Relaxed structures: P63/mmc Nb2GaC(0001) on P63/mmc Zn(0001)

3 cells of Nb2GaC(0001) on 4 of Zn(0001), with [01-10] along [11-20]; the film is strained by −2.9% and −2.9% in the plane and +2.5% along its normal. The learned potential PET-MAD placed the film on the substrate, for up to three pairs of terminations. DFT then relaxed up to 6 Å on each side of the interface, with the rest of the substrate held and the rest of the film rigid, and the same atoms of each slab alone.

The interface (6 C, 6 Ga, 12 Nb and 20 Zn atoms), relaxed in r2SCAN+rVV10:
44
Lattice="5.2555 0 0 -2.6278 4.5514 0 0 0 38.4" pbc="T T F"
Zn 1.306 0.759 7.636
Zn 3.934 0.759 7.636
Zn -0.008 3.034 7.636
Zn 2.62 3.034 7.636
Zn -0.005 1.516 10.013
Zn 2.623 1.516 10.013
Zn -1.319 3.792 10.013
Zn 1.309 3.792 10.013
Zn 1.314 0.759 12.31
Zn 3.942 0.759 12.31
Zn 0 3.034 12.31
Zn 2.628 3.034 12.31
Zn -0.002 1.496 14.612
Zn 2.632 1.522 14.607
Zn -1.312 3.792 14.567
Zn 1.295 3.788 14.596
Zn -0.083 2.874 16.835
Zn 2.555 3.205 16.822
Zn 1.486 0.761 16.867
Zn 3.924 0.756 16.98
Nb 3.008 2.265 19.247
Nb 0.345 0.782 19.256
Nb 0.382 3.83 19.25
C 2.116 0.774 20.502
C -0.506 2.297 20.502
C 2.123 3.803 20.495
Nb 3.872 0.771 21.784
Nb 1.243 2.289 21.773
Nb -1.387 3.805 21.771
Ga 0.37 0.776 23.986
Ga 2.997 2.293 23.986
Ga 0.37 3.81 23.986
Nb 3.872 0.775 26.186
Nb 1.244 2.292 26.186
Nb -1.384 3.81 26.186
C 2.118 0.775 27.463
C -0.509 2.292 27.463
C 2.118 3.809 27.463
Nb 0.369 0.776 28.719
Nb 2.997 2.293 28.719
Nb 0.369 3.81 28.719
Ga 3.883 0.776 30.898
Ga 1.256 2.293 30.898
Ga -1.372 3.81 30.898

The strained slab of P63/mmc Nb2GaC(0001) alone (6 C, 6 Ga and 12 Nb atoms), relaxed in r2SCAN+rVV10:
24
Lattice="5.2555 0 0 -2.6278 4.5514 0 0 0 25.6" pbc="T T F"
Nb 0.348 0.743 6.974
Nb 2.975 2.26 6.974
Nb 0.348 3.778 6.974
C 2.104 0.751 8.184
C -0.524 2.268 8.184
C 2.104 3.785 8.184
Nb 3.858 0.756 9.467
Nb 1.231 2.273 9.467
Nb -1.397 3.79 9.467
Ga 0.358 0.76 11.689
Ga 2.985 2.277 11.689
Ga 0.358 3.795 11.689
Nb 3.86 0.76 13.89
Nb 1.232 2.277 13.89
Nb -1.396 3.794 13.89
C 2.106 0.759 15.167
C -0.521 2.276 15.167
C 2.106 3.794 15.167
Nb 0.357 0.76 16.423
Nb 2.985 2.277 16.423
Nb 0.357 3.794 16.423
Ga 3.871 0.761 18.601
Ga 1.243 2.278 18.601
Ga -1.384 3.795 18.601
